Relaxed point defects in YZrRu2 (P4/mmm)

Each is one defect in a periodic cell, named by the atoms that it adds and removes. Nearby atoms may have rearranged, and its site needn't be the most stable one. Unless it was free, the lattice is the bulk crystal's, which may come from another functional.

Co in place of one Ru atom (CoRu23Y12Zr12), relaxed in PBEsol:
48
Lattice="6.5541 -3.277 -6.6631 6.5541 3.277 6.6631 3.277 -6.5541 6.6631" pbc="T T T"
Zr 6.562 -3.272 -3.332
Ru 8.201 -4.915 -1.792
Ru 4.921 -1.633 -1.792
Ru 8.198 -1.637 -1.816
Y 6.561 -6.552 0
Y 9.845 -6.561 0.01
Y 3.282 -3.271 0
Y 6.56 -3.274 -0.001
Y 9.836 -3.277 -0.002
Ru 8.207 -8.191 1.795
Ru 4.921 -4.911 1.792
Ru 8.203 -4.917 1.791
Ru 11.475 -4.921 1.794
Ru 1.643 -1.625 1.795
Ru 4.917 -1.628 1.792
Ru 8.198 -1.635 1.795
Ru 11.479 -1.632 1.791
Co 11.476 -8.188 1.85
Zr 6.561 -6.552 3.334
Zr 9.839 -6.554 3.331
Zr 13.111 -6.554 3.33
Zr 3.282 -3.272 3.333
Zr 6.56 -3.273 3.333
Zr 9.835 -3.276 3.333
Zr 13.113 -3.274 3.333
Zr 3.28 0.006 3.331
Zr 6.559 0.003 3.333
Zr 9.836 0.001 3.333
Ru 4.921 -4.912 4.865
Ru 8.196 -4.916 4.872
Ru 11.475 -4.917 4.868
Ru 14.753 -4.916 4.872
Ru 4.918 -1.638 4.872
Ru 8.194 -1.64 4.875
Ru 11.478 -1.634 4.868
Ru 4.921 1.644 4.872
Ru 8.198 1.645 4.876
Y 9.835 -6.551 6.662
Y 13.115 -6.553 6.662
Y 3.291 -6.543 6.673
Y 6.55 -6.541 6.673
Y 6.551 -3.282 6.673
Y 9.835 -3.273 6.663
Y 6.559 0.003 6.662
Ru 8.188 -4.911 8.458
Ru 11.475 -4.913 8.457
Ru 8.193 -1.638 8.454
Zr 9.835 -3.274 9.997
